Relaxed structures from a DFT study of interstitial H near the interface of SiO2 on Si0.75Ge0.25(001) strained to Si

They can include metastable forms and reference structures, such as a clean host or a free molecule. Learned potentials proposed many of the starting structures, and made any amorphous part.

A periodic cell (Ge40H13O138Si226, net moment 1 μB), relaxed in HSE06:
417
Lattice="10.8886 10.8886 0 -10.8886 10.8886 0 0.5327 0.1803 30.2467" pbc="T T T"
O -8.063 8.193 0.176
O 2.825 8.193 0.176
O -2.556 2.708 0.276
O -2.555 13.597 0.275
Si 1.668 7.098 0.612
Si -6.943 9.314 0.646
Si 3.946 9.314 0.646
Si -6.473 15.012 0.642
Si 4.417 15.012 0.643
Si 1.669 17.986 0.612
Si -9.598 12.157 0.718
Si 1.291 12.157 0.718
Si -3.423 7.374 0.785
Si -1.731 9.108 0.759
Si -3.632 12.452 0.775
Si 7.256 12.451 0.775
Si -3.423 18.262 0.785
Si -1.732 19.995 0.76
Si -1.44 3.777 0.855
Si -1.438 14.665 0.854
Si 2.831 5.421 1.861
Si 2.832 16.309 1.861
Si -2.562 5.519 1.991
Si -5.297 8.2 1.957
Si 0.102 8.201 1.978
Si 5.591 8.2 1.957
Si -8.061 10.917 1.985
Si 2.828 10.917 1.985
Si -2.561 16.407 1.99
Si 0.102 19.089 1.978
Si -2.587 10.849 2.106
Si 8.302 10.848 2.106
Si -5.205 13.652 2.058
Si 5.684 13.652 2.059
Si 0.065 2.606 2.183
Si 0.065 13.494 2.183
Si 1.517 4.068 3.32
Si -6.676 6.78 3.27
Si 4.212 6.78 3.269
Si -6.674 12.291 3.326
Si 4.215 12.291 3.327
Si 1.518 14.956 3.319
Si -3.889 4.143 3.404
Si -1.182 6.805 3.384
Si -9.412 9.546 3.353
Si -4.025 9.549 3.413
Si 1.477 9.546 3.353
Si 6.864 9.549 3.413
Si -3.889 15.032 3.403
Si -1.182 17.694 3.383
Si -1.266 12.171 3.521
Si 9.623 12.171 3.521
Si -8.012 8.169 4.666
Si -2.585 8.185 4.717
Si 2.876 8.169 4.666
Si -8.007 13.645 4.718
Si 2.882 13.645 4.719
Ge -5.348 16.337 4.747
Ge 5.541 16.337 4.747
Si -2.585 19.074 4.717
Si -2.573 2.754 4.784
Ge 0.153 5.408 4.758
Ge 0.131 10.821 4.841
Ge -5.373 10.913 4.785
Ge 5.515 10.913 4.786
Si -2.573 13.642 4.783
Ge 0.153 16.296 4.757
Ge 0.13 21.709 4.84
Ge -3.94 6.837 6.15
Ge 1.541 6.827 6.135
Si -6.725 9.503 6.137
Si 4.163 9.503 6.137
Ge -3.94 17.726 6.15
Ge 1.541 17.715 6.135
Si -1.217 4.059 6.173
Si -1.271 9.478 6.19
Ge -9.366 12.28 6.155
Ge -3.955 12.295 6.178
Ge 1.523 12.28 6.155
Ge 6.934 12.295 6.178
Si -1.217 14.948 6.173
Si -6.69 14.968 6.154
Si 4.198 14.968 6.155
Si -1.271 20.367 6.189
Si -2.575 5.425 7.519
Si 2.878 5.441 7.544
Si -5.343 8.197 7.528
Si 0.118 8.152 7.53
Si 5.546 8.197 7.528
Si -8.035 10.869 7.532
Si -2.589 10.882 7.546
Si 2.853 10.869 7.532
Si 8.299 10.882 7.546
Si -5.337 13.648 7.548
Si 5.552 13.648 7.549
Si -2.575 16.313 7.519
Si 2.878 16.33 7.544
Si 0.118 19.041 7.53
Si 0.128 2.727 7.558
Si 0.128 13.616 7.558
Si 1.52 4.066 8.89
Si -1.235 6.792 8.876
Si 4.206 6.834 8.906
Si -3.966 9.532 8.891
Si 1.485 9.509 8.88
Si 6.922 9.532 8.891
Si -6.7 12.271 8.864
Si -1.251 12.261 8.911
Si 4.188 12.271 8.865
Si 9.638 12.261 8.911
Si -3.931 14.968 8.892
Si 1.52 14.954 8.89
Si 6.958 14.968 8.893
Si -1.235 17.68 8.875
Si 4.206 17.722 8.906
Si 1.485 20.397 8.88
Si -2.591 8.158 10.218
Si -2.591 19.047 10.217
Ge 0.122 5.407 10.265
Si 2.849 8.197 10.276
Ge -5.358 10.914 10.264
Ge 0.112 10.86 10.282
Ge 5.531 10.914 10.264
Si -8.004 13.623 10.268
Si -2.589 13.632 10.292
Si 2.885 13.623 10.268
Si 8.299 13.632 10.293
Ge -5.307 16.329 10.279
Ge 0.122 16.296 10.265
Ge 5.581 16.329 10.279
Si 2.849 19.086 10.276
Ge 0.113 21.748 10.282
Si -1.287 9.474 11.632
Si 9.602 9.473 11.632
Si -1.231 4.066 11.691
Ge -3.912 6.829 11.693
Ge 1.514 6.791 11.679
Si -6.724 9.57 11.669
Si 4.165 9.571 11.669
Ge -9.354 12.254 11.671
Ge -3.998 12.305 11.707
Ge 1.535 12.254 11.671
Ge 6.891 12.304 11.707
Si -6.664 14.957 11.678
Si -1.231 14.954 11.691
Si 4.224 14.957 11.678
Ge -3.911 17.717 11.692
Ge 1.514 17.68 11.678
Si 0.149 2.717 13.032
Si 0.047 8.113 13.006
Si -5.34 8.237 12.986
Si 5.549 8.237 12.985
Si -2.657 10.817 12.979
Si 8.232 10.816 12.979
Si 0.148 13.606 13.032
Si 0.047 19.001 13.006
Si -2.552 5.427 13.087
Si 2.919 5.423 13.062
Si -8.028 10.9 13.127
Si 2.86 10.901 13.126
Si -2.552 16.315 13.087
Si 2.919 16.312 13.062
Si -5.359 13.676 13.159
Si 5.53 13.676 13.159
Si -1.275 12.177 14.236
Si 9.615 12.176 14.235
Si 1.425 9.437 14.312
Si 1.425 20.324 14.312
Si 1.556 4.046 14.391
Si 4.264 6.887 14.359
Si -4.012 9.525 14.411
Si 6.877 9.524 14.411
Si 1.556 14.935 14.391
Si 4.264 17.775 14.36
Si -1.248 6.803 14.484
Si -3.913 15.022 14.49
Si 6.976 15.022 14.49
Si -1.248 17.691 14.483
Si -6.714 12.309 14.551
Si 4.175 12.309 14.551
Si 0.01 10.759 15.58
Si 10.899 10.757 15.58
Si 2.809 8.159 15.695
Si -2.513 13.535 15.678
Si 8.378 13.534 15.676
Si 2.808 19.046 15.697
Ge 0.205 5.411 15.787
Ge -5.117 5.748 15.833
Ge 5.771 5.748 15.832
Si -2.632 8.215 15.793
Si 8.256 8.213 15.794
Ge 0.206 16.299 15.786
Si 3.011 2.969 15.939
Ge -5.31 10.916 15.888
Ge 5.58 10.915 15.886
Si 3.012 13.858 15.939
O 1.062 0.888 16.311
O 1.061 11.779 16.311
Si -0.816 3.624 16.951
Si -0.817 14.514 16.952
Si 4.202 4.604 17.066
Si 1.81 6.572 17.102
Si -6.926 9.615 17.086
Si 3.963 9.615 17.085
Si -1.482 9.757 17.071
Si 9.407 9.754 17.071
Si -3.592 12.055 17.129
Si 7.299 12.054 17.126
Si 4.203 15.493 17.068
Si 1.81 17.459 17.103
Si 0.8 2.018 17.441
O 2.308 2.63 17.438
Si 0.8 12.909 17.441
O 2.307 13.521 17.438
Ge -3.957 7.184 17.501
Ge 6.931 7.182 17.502
O 3.021 5.605 17.63
O -2.522 10.91 17.624
O 8.367 10.909 17.622
O 3.021 16.493 17.631
H -7.86 10.544 17.777
H 3.029 10.545 17.775
H -1.262 4.008 18.301
O -5.87 14.873 18.328
H -1.265 14.901 18.301
O 5.02 14.874 18.332
O 1.092 7.216 18.411
O -0.901 8.965 18.383
O -4.084 12.916 18.423
O 6.807 12.917 18.417
O 1.089 18.099 18.412
O -0.902 19.851 18.384
Si -5.553 8.575 18.616
Si 5.335 8.575 18.616
O 0.299 1.253 18.774
O 0.299 12.145 18.774
O -3.343 4.484 19.139
Si -0.26 7.683 19.147
Si -4.574 14.303 19.094
Si 6.321 14.304 19.089
O -3.348 15.37 19.149
Si -0.262 18.57 19.149
O -1.301 6.431 19.187
O -1.305 17.319 19.195
Si -2.877 6.033 19.379
Si -2.882 16.919 19.385
O -4.961 9.868 19.455
O 5.928 9.867 19.456
O -6.131 7.551 19.767
O 4.753 7.552 19.766
Si 0.024 1.268 20.36
Si 0.029 12.159 20.361
O 0.157 8.168 20.63
O -5.06 14.004 20.588
O 5.849 14.005 20.587
O 0.159 19.057 20.63
O -1.555 12.105 20.739
O 9.326 12.096 20.734
O 0.66 2.633 20.907
O 0.676 13.519 20.909
O -3.135 6.326 20.968
Si -5.252 10.428 20.951
Si 5.635 10.427 20.951
O -10.194 10.805 20.963
O 0.696 10.803 20.96
O -6.25 11.691 21.009
O 4.645 11.697 21.007
O -3.143 17.216 20.972
O -7.641 13.874 21.238
O 3.265 13.887 21.219
Si -6.315 7.69 21.375
Si 4.566 7.693 21.373
Si 4.717 13.252 21.449
Si -6.185 13.245 21.454
O 1.591 4.987 21.648
Si 0.039 9.462 21.589
O -3.852 10.919 21.56
O 7.035 10.909 21.567
Si 0.04 20.35 21.59
O 3.046 7.282 21.728
O 1.599 15.873 21.653
O 3.054 18.17 21.731
Si 1.777 3.368 21.8
O -5.952 9.22 21.781
O 4.924 9.224 21.778
O -1.542 9.731 21.831
O 9.348 9.727 21.835
Si -2.298 11.16 21.838
Si 8.59 11.154 21.839
Si 1.798 14.255 21.795
O -5.345 6.707 22.2
O 5.535 6.713 22.202
Si -3.857 6.127 22.409
Si -3.868 17.017 22.412
Si 2.331 6.098 22.561
Si 2.338 16.986 22.564
O -3.906 4.573 22.874
O -3.926 15.461 22.871
O 0.769 9.183 22.99
O -5.686 13.428 22.983
O 5.21 13.437 22.979
O 0.771 20.07 22.992
O 1.522 2.839 23.299
O -2.155 11.839 23.287
O 8.736 11.838 23.285
O 1.568 13.708 23.293
H -0.993 15.156 23.33
O 3.47 5.276 23.36
O 3.478 16.164 23.363
O -3.149 6.972 23.596
O -3.161 17.856 23.602
O 1.338 6.727 23.659
O 1.345 17.615 23.662
Si -4.699 14.396 23.825
Si 6.201 14.4 23.824
H 1.96 3.255 24.046
H 1.997 14.131 24.04
Si 0.667 8.099 24.177
Si 0.665 18.983 24.176
O -0.859 7.783 24.513
O -0.862 18.661 24.501
Si -2.805 12.105 24.731
Si 8.087 12.104 24.73
O -3.689 13.456 24.659
O 7.205 13.456 24.659
Si 3.914 5.128 24.894
Si -2.294 7.24 24.942
O -5.57 15.236 24.899
O 5.331 15.243 24.898
Si 3.922 16.016 24.896
Si -2.297 18.127 24.942
O -3.709 10.819 25.167
O 7.18 10.82 25.165
O 1.383 8.671 25.486
O 1.371 19.555 25.491
O 2.731 4.227 25.55
O 4.058 6.575 25.576
O 2.741 15.111 25.551
O 4.06 17.463 25.578
O 9.315 12.349 25.749
O -1.576 12.352 25.749
O -2.145 5.841 25.758
O -2.15 16.732 25.764
O -2.942 8.383 25.898
O 7.953 8.387 25.898
O -5.454 8.838 25.971
O 5.439 8.835 25.967
H -8.048 10.627 26.114
H 2.846 10.632 26.12
Si -4.012 9.571 26.162
Si 6.878 9.571 26.161
O 0.758 2.697 26.402
O 0.759 13.587 26.397
Si -6.349 7.67 26.668
Si 4.541 7.669 26.665
Si -8.744 9.46 26.664
Si 2.15 9.462 26.665
Si -0.737 2.248 26.874
Si 2.03 3.581 26.853
Si -0.735 13.138 26.873
Si 2.031 14.469 26.851
O -1.528 3.628 27.217
Si -1.912 5.207 27.228
O -1.525 14.518 27.219
Si -1.912 16.096 27.233
O -7.653 8.409 27.282
O 3.241 8.41 27.283
O -7.765 13.532 27.575
O 3.121 13.531 27.579
O -3.973 10.199 27.661
O 6.914 10.2 27.66
O -5.583 15.052 27.666
O 5.302 15.053 27.665
O 1.619 4.788 27.831
O -5.498 6.846 27.782
O 5.394 6.844 27.779
O 1.083 9.966 27.775
O 1.619 15.679 27.826
O 1.082 20.857 27.777
O -0.703 6.041 27.941
O -0.703 16.931 27.944
O -5.526 12.351 28.001
O 5.363 12.352 28.001
O -3.284 5.385 28.054
O -0.546 12.082 28.093
O 10.339 12.082 28.096
O -3.282 16.272 28.061
Si -6.32 13.731 28.262
Si 4.568 13.731 28.263
Si -4.862 16.349 28.34
Si 6.026 16.349 28.34
Si -4.736 11.137 28.738
Si 6.152 11.137 28.737
Si 0.579 5.542 28.803
Si 0.131 10.779 28.798
Si 11.018 10.779 28.8
Si 0.581 16.43 28.802
O -0.966 9.758 29.427
O 9.922 9.757 29.428
O 1.392 6.734 29.528
O 1.394 17.621 29.528
H -3.169 7.312 29.599
O -5.777 10.209 29.561
O 5.111 10.21 29.561
H -3.17 18.202 29.599
O -3.665 11.839 29.714
O 7.223 11.838 29.714
O -6.486 14.043 29.843
O 4.405 14.043 29.844
O 0.021 4.477 29.87
O 0.024 15.364 29.868
O -5.11 16.263 29.945
O 5.782 16.261 29.945
H 2.38 2.39 29.994
H 2.381 13.28 29.996
O -9.93 11.25 30.098
O 0.962 11.25 30.095

A periodic cell (Ge40H13O138Si226, charge -1), relaxed in HSE06:
417
Lattice="10.8886 10.8886 0 -10.8886 10.8886 0 0.5327 0.1803 30.2467" pbc="T T T"
O -8.061 8.195 0.185
O 2.826 8.197 0.187
O -2.557 2.712 0.289
O -2.526 13.575 0.291
Si 1.679 7.091 0.618
Si -6.428 15.019 0.595
Si 4.402 15.035 0.643
Si 1.659 17.99 0.599
Si -6.942 9.315 0.651
Si 3.954 9.312 0.65
Si 1.285 12.111 0.709
Si -9.593 12.163 0.718
Si -3.428 7.357 0.809
Si -1.724 9.069 0.783
Si -3.617 12.445 0.764
Si 7.249 12.458 0.78
Si -1.417 14.664 0.832
Si -3.418 18.243 0.754
Si -1.739 19.992 0.75
Si -1.439 3.778 0.866
Si 2.863 5.412 1.839
Si 5.607 8.189 1.943
Si 2.822 16.322 1.866
Si -2.563 5.509 2.011
Si -5.3 8.199 1.967
Si 0.112 8.18 2
Si -8.061 10.918 1.987
Si 2.834 10.907 1.994
Si -5.194 13.651 2.04
Si -2.553 16.399 1.971
Si 0.098 19.093 1.973
Si -2.58 10.837 2.098
Si 8.3 10.847 2.101
Si 5.672 13.66 2.054
Si 0.072 2.608 2.187
Si 0.075 13.484 2.167
Si 1.536 4.07 3.308
Si -6.683 6.782 3.276
Si 4.222 6.777 3.261
Si -6.663 12.295 3.316
Si 4.215 12.291 3.328
Si 1.52 14.947 3.313
Si -3.897 4.136 3.412
Si -1.177 6.793 3.4
Si -9.415 9.546 3.351
Si -4.018 9.547 3.413
Si 1.483 9.538 3.362
Si 6.867 9.542 3.407
Si -3.881 15.029 3.389
Si -1.184 17.69 3.373
Si -1.257 12.164 3.51
Si 9.623 12.169 3.517
Si -8.015 8.172 4.669
Si -2.582 8.182 4.722
Si 2.886 8.161 4.667
Si -7.998 13.644 4.713
Si 2.882 13.645 4.72
Ge -5.339 16.331 4.738
Ge 0.153 16.292 4.747
Si -2.581 19.069 4.713
Si -2.574 2.748 4.785
Ge 0.166 5.396 4.76
Ge 0.132 10.817 4.841
Ge -5.369 10.914 4.781
Ge 5.519 10.908 4.781
Si -2.566 13.638 4.772
Ge 5.537 16.338 4.752
Ge 0.13 21.71 4.84
Ge 1.547 6.823 6.137
Si -6.723 9.506 6.135
Si 4.168 9.501 6.137
Ge -3.938 17.723 6.146
Ge 1.538 17.711 6.131
Si -1.213 4.053 6.173
Ge -3.94 6.836 6.153
Si -1.268 9.477 6.192
Ge -9.363 12.281 6.15
Ge -3.949 12.296 6.172
Ge 1.523 12.278 6.155
Ge 6.935 12.288 6.179
Si -1.216 14.945 6.167
Si -6.684 14.968 6.151
Si 4.197 14.966 6.158
Si -1.27 20.364 6.188
Si -2.572 5.422 7.517
Si 2.883 5.438 7.545
Si 0.122 8.15 7.53
Si -5.344 8.198 7.528
Si 5.55 8.194 7.527
Si -8.034 10.87 7.53
Si -2.589 10.882 7.546
Si 2.855 10.867 7.531
Si 8.301 10.878 7.547
Si -5.332 13.646 7.545
Si 5.553 13.645 7.548
Si -2.573 16.311 7.516
Si 2.876 16.33 7.545
Si 0.119 19.038 7.528
Si 0.131 2.723 7.559
Si 0.128 13.616 7.557
Si 1.522 4.064 8.89
Si -1.234 6.791 8.875
Si 4.209 6.833 8.906
Si -3.966 9.533 8.891
Si 1.486 9.508 8.88
Si 6.924 9.529 8.893
Si -6.698 12.272 8.863
Si -1.251 12.262 8.912
Si 4.188 12.271 8.865
Si 9.64 12.258 8.912
Si -3.929 14.968 8.892
Si 1.519 14.954 8.891
Si 6.96 14.967 8.891
Si -1.235 17.679 8.875
Si 4.205 17.723 8.905
Si 1.486 20.396 8.878
Si -2.591 8.159 10.217
Si -2.59 19.045 10.22
Ge 0.123 5.406 10.264
Si 2.851 8.196 10.276
Ge -5.358 10.915 10.265
Ge 0.113 10.86 10.282
Ge 5.532 10.914 10.263
Si -8.001 13.622 10.268
Si -2.589 13.633 10.295
Si 2.884 13.623 10.268
Si 8.301 13.631 10.291
Ge -5.306 16.328 10.281
Ge 0.121 16.296 10.268
Ge 5.582 16.33 10.277
Si 2.848 19.086 10.278
Ge 0.114 21.745 10.283
Si -1.288 9.474 11.632
Si 9.604 9.472 11.634
Si -1.232 4.066 11.691
Ge -3.912 6.83 11.692
Ge 1.513 6.79 11.678
Si -6.724 9.571 11.671
Si 4.164 9.573 11.669
Ge -9.352 12.253 11.671
Ge -3.999 12.306 11.708
Ge 1.533 12.256 11.673
Ge 6.892 12.305 11.706
Si -6.664 14.957 11.68
Si -1.232 14.956 11.695
Si 4.224 14.959 11.677
Ge -3.912 17.718 11.695
Ge 1.512 17.681 11.682
Si 0.149 2.717 13.03
Si 0.045 8.111 13.006
Si -5.34 8.238 12.988
Si 5.547 8.239 12.985
Si -2.657 10.819 12.98
Si 8.234 10.819 12.978
Si 0.148 13.608 13.037
Si 0.045 19.001 13.013
Si -2.553 5.428 13.087
Si 2.916 5.422 13.064
Si -8.029 10.901 13.129
Si 2.859 10.903 13.127
Si -2.553 16.317 13.092
Si 2.918 16.312 13.064
Si -5.36 13.678 13.164
Si 5.53 13.679 13.157
Si -1.278 12.179 14.24
Si 9.617 12.177 14.236
Si 1.42 9.438 14.309
Si 1.424 20.328 14.318
Si 1.551 4.045 14.394
Si 4.259 6.89 14.357
Si -4.011 9.527 14.412
Si 6.877 9.528 14.408
Si 1.555 14.938 14.398
Si 4.262 17.776 14.362
Si -1.249 6.801 14.486
Si 4.173 12.316 14.548
Si -3.915 15.026 14.496
Si 6.976 15.024 14.491
Si -1.252 17.693 14.492
Si -6.717 12.31 14.555
Si 0.007 10.759 15.582
Si 10.896 10.759 15.587
Si 2.802 8.16 15.692
Si -2.513 13.538 15.685
Si 8.38 13.536 15.676
Si 2.808 19.048 15.7
Ge 0.201 5.406 15.794
Ge -5.121 5.747 15.835
Ge 5.765 5.757 15.83
Si -2.631 8.217 15.794
Si 8.247 8.218 15.798
Ge 0.204 16.301 15.796
Si 3.002 2.966 15.943
Ge -5.309 10.918 15.89
Ge 5.58 10.924 15.878
Si 3.011 13.86 15.947
O 1.054 0.884 16.333
O 1.061 11.779 16.308
Si -0.818 3.618 16.965
Si -0.813 14.511 16.961
Si 4.195 4.606 17.057
Si 1.805 6.574 17.105
Si -6.924 9.615 17.088
Si 3.952 9.633 17.067
Si -1.481 9.757 17.076
Si 9.401 9.758 17.074
Si -3.592 12.057 17.135
Si 7.296 12.06 17.124
Si 4.2 15.496 17.077
Si 1.807 17.466 17.112
O 2.303 2.63 17.445
Si 0.8 12.901 17.448
O 2.308 13.514 17.444
Si 0.798 2.01 17.47
Ge -3.957 7.184 17.497
Ge 6.912 7.199 17.505
O 3.016 5.605 17.627
O -2.522 10.912 17.624
O 8.362 10.915 17.623
O 3.018 16.498 17.636
H 3.016 10.566 17.747
H -7.858 10.546 17.776
H -1.281 4.012 18.306
O -5.87 14.867 18.309
H -1.252 14.894 18.313
O 5.016 14.884 18.343
O 1.086 7.216 18.414
O -0.903 8.965 18.388
O -4.083 12.919 18.429
O 6.806 12.932 18.41
O 1.09 18.115 18.419
O -0.901 19.862 18.386
Si -5.545 8.582 18.616
Si 5.305 8.594 18.607
O 0.313 1.243 18.807
O 0.295 12.127 18.773
Si -4.566 14.32 19.077
Si 6.315 14.307 19.101
O -3.34 15.386 19.098
O -3.353 4.493 19.163
O -1.306 6.435 19.197
Si -0.262 7.686 19.158
O -1.31 17.327 19.167
Si -0.267 18.578 19.154
Si -2.886 6.044 19.384
O -4.945 9.879 19.44
Si -2.886 16.933 19.371
O 5.899 9.878 19.456
O 4.682 7.576 19.734
O -6.119 7.564 19.773
Si 0.034 1.251 20.398
Si 0.034 12.153 20.366
O 0.161 8.171 20.638
O 5.84 13.981 20.589
O -5.038 14.067 20.581
O 0.135 19.051 20.642
O -1.548 12.098 20.751
O 9.334 12.1 20.764
O 0.691 2.607 20.94
Si -5.247 10.459 20.929
O 0.688 13.52 20.886
O -3.162 6.373 20.958
Si 5.62 10.419 20.963
O -10.205 10.78 21.008
O 0.706 10.801 20.968
O -6.212 11.746 20.956
O 4.625 11.684 21.044
O -3.147 17.218 20.952
O 3.264 13.882 21.247
Si 4.531 7.679 21.35
O -7.614 13.904 21.253
Si -6.33 7.737 21.376
Si -6.148 13.287 21.448
Si 4.713 13.242 21.474
Si 0.05 9.462 21.607
O -3.842 10.905 21.557
O 7.023 10.918 21.554
O 1.606 15.878 21.637
Si 0.008 20.327 21.628
O 1.579 4.977 21.671
O 3.013 7.284 21.728
O -6.011 9.283 21.747
O 3.049 18.176 21.715
Si 1.801 3.363 21.826
O 4.927 9.197 21.776
O -1.53 9.728 21.846
O 9.316 9.724 21.841
Si 1.788 14.26 21.8
Si -2.291 11.155 21.856
Si 8.573 11.157 21.857
O 5.493 6.651 22.115
O -5.335 6.818 22.239
Si -3.862 6.194 22.414
Si -3.885 17.047 22.397
Si 2.318 6.096 22.578
Si 2.347 16.985 22.556
O -3.967 4.641 22.854
O -3.891 15.502 22.901
O 0.785 9.184 23.005
O -5.62 13.435 22.964
O 5.232 13.442 22.993
O 0.694 20.022 23.041
O 1.568 2.824 23.324
O -2.155 11.83 23.301
O 8.7 11.835 23.306
O 1.523 13.72 23.289
O 3.496 16.165 23.344
O 3.464 5.283 23.371
O -3.251 17.995 23.531
O -3.092 7.002 23.585
O 1.318 6.723 23.67
O 1.376 17.599 23.668
Si -4.656 14.411 23.835
Si 6.185 14.456 23.824
H 1.985 3.261 24.071
H 1.888 14.164 24.06
Si 0.696 8.112 24.207
Si 0.597 18.902 24.208
O -0.9 18.461 24.481
O -0.83 7.831 24.579
O 7.27 13.589 24.633
Si 8.052 12.182 24.736
O -3.652 13.468 24.666
Si -2.789 12.103 24.757
Si 3.927 5.125 24.902
O -5.578 15.205 24.892
O 5.294 15.247 24.914
Si 3.877 16.013 24.899
Si -2.421 18.205 24.926
Si -2.273 7.266 24.956
O -3.731 10.826 25.164
O 7.016 11.016 25.19
O 1.465 8.664 25.493
O 2.68 15.116 25.53
O 1.262 19.491 25.539
O 2.725 4.245 25.558
O 4.105 6.572 25.567
O 4.028 17.462 25.579
O 8.036 8.687 25.701
O -2.133 5.86 25.76
O -1.566 12.299 25.777
O 9.293 12.373 25.756
O -2.956 8.391 25.902
O -2.639 16.959 25.88
O -5.468 8.836 25.959
O 5.476 8.834 25.962
H -8.128 10.582 26.016
H -0.72 15.79 25.957
Si 6.854 9.687 26.121
Si -4.03 9.577 26.158
H 2.903 10.604 26.217
O 0.749 2.712 26.404
O 0.726 13.551 26.457
Si -8.799 9.437 26.642
Si 4.631 7.633 26.674
Si -6.374 7.675 26.659
Si 2.222 9.405 26.717
Si -0.747 2.266 26.877
Si 2.028 3.589 26.859
Si 1.966 14.493 26.853
Si -0.77 13.087 26.956
Si -1.772 16.015 27.025
O -1.535 3.647 27.228
Si -1.917 5.226 27.234
O 3.318 8.35 27.311
O -7.675 8.424 27.265
O -1.62 14.338 27.468
O 6.896 10.253 27.649
O -7.766 13.538 27.575
O 3.098 13.577 27.566
O -5.569 15.04 27.641
O 5.513 6.805 27.745
O -3.988 10.188 27.663
O 5.299 15.067 27.675
O 1.608 4.79 27.841
O -5.521 6.859 27.782
O 1.149 9.843 27.847
O 1.598 15.715 27.821
O 1.081 20.885 27.779
O -3.295 5.414 28.047
O -0.71 6.054 27.957
O -5.539 12.337 27.996
O 5.322 12.378 28.031
O -0.769 16.963 28.027
O -0.511 11.942 28.095
O 10.33 12.101 28.101
O -3.166 16.117 28.058
Si -6.306 13.738 28.243
Si 4.529 13.762 28.267
Si -4.712 16.291 28.286
Si 6.014 16.368 28.339
Si -4.74 11.137 28.735
Si 6.133 11.164 28.739
Si 0.575 5.549 28.812
Si 0.162 10.675 28.822
Si 11.011 10.796 28.798
Si 0.538 16.463 28.79
O -0.943 9.654 29.444
O 9.915 9.776 29.429
O 1.39 6.737 29.54
O 1.394 17.643 29.522
H -3.163 7.296 29.622
O -5.774 10.208 29.571
O 5.112 10.219 29.571
H -3.156 18.178 29.568
O -3.665 11.83 29.712
O 7.209 11.861 29.717
O -6.473 14.039 29.83
O 4.357 14.083 29.849
O 0.014 4.488 29.882
H 2.366 13.189 29.942
O 0.1 15.377 29.912
O -5.05 16.24 29.904
O 5.779 16.278 29.949
H 2.397 2.399 30.005
O 0.953 11.159 30.15
O -9.936 11.268 30.098
